Monoclinic CuHgScTe3 from first principles

This crystal was built from CuHgInTe3 (Cm; itself a constructed crystal) by replacing In by Sc.

Structure relaxed by r2SCAN in our DFT code. Also run on that structure: the hybrid HSE06 (VASP). Relaxed separately: PBEsol (our DFT code) and the machine-learned potential MACE-MPA-0.

Computing times, on virtual CPUs of a shared AMD EPYC server
Method | k-points | One run
r2SCAN (our DFT code) | 6×5×6 | 2 min on 1 CPU
PBEsol (our DFT code) | 6×5×6 | 70 s on 1 CPU
r2SCAN+SOC (our DFT code) | 6×5×6 | 5.3 min on 2 CPUs
TASK (VASP) | 6×5×6 | not given
M06-SX (VASP) | 3×3×3 | not given
HSE06 (VASP) | 3×3×3 | not given
MACE-MPA-0 | n/a | under 1 s on 1 CPU
One run is the wall time to compute the 6-atom cell from scratch, at fixed geometry with those k-points, plus any analysis of its bands, orbitals and charges, which differs between methods.

Spin-orbit coupling is left out of the properties listed below, though the crystal holds Hg and Te.

Property | r2SCAN | HSE06 | PBEsol | MACE-MPA-0
Band gap (eV) | 0.94 | 1.56 | 0.74 | n/a
Formation energy (eV/atom) | −0.570 | n/a | −0.417 | −0.478
Volume per atom (Å³) | 31.95 | n/a | 30.93 | 33.11
Bulk modulus (GPa) | 45 | n/a | 48 | 39
Shear modulus (GPa) | 11 | n/a | 8 | 10
Debye temperature from elasticity (K) | 143 | n/a | 120 | 138
Highest TO phonon at Γ (cm⁻¹) | n/a | n/a | 247 | 214

In r2SCAN the gap is nearly direct; the valence edge is mainly Te p and Cu d; the conduction edge is mainly Sc d.

At 0 K, PBEsol finds no imaginary vibration at the zone centre.

The crystal is monoclinic (Cm). Its primitive cell in POSCAR format:
CuHgScTe3
1.0
0 4.5015 0
-2.7299 0 5.7565
7.4119 -2.2507 -0.0283
Cu Sc Te Hg
1 1 3 1
Direct
0.001 0.0044 0.0021
0.3399 0.357 0.6797
0.8443 0.0955 0.6887
0.4979 0.7997 0.9958
0.1598 0.3988 0.3197
0.6549 0.6676 0.3098

Sc has 4 Te at 2.78 to 2.82 Å; Cu has 4 Te at 2.59 to 2.63 Å; Hg has 4 Te at 2.80 to 2.95 Å.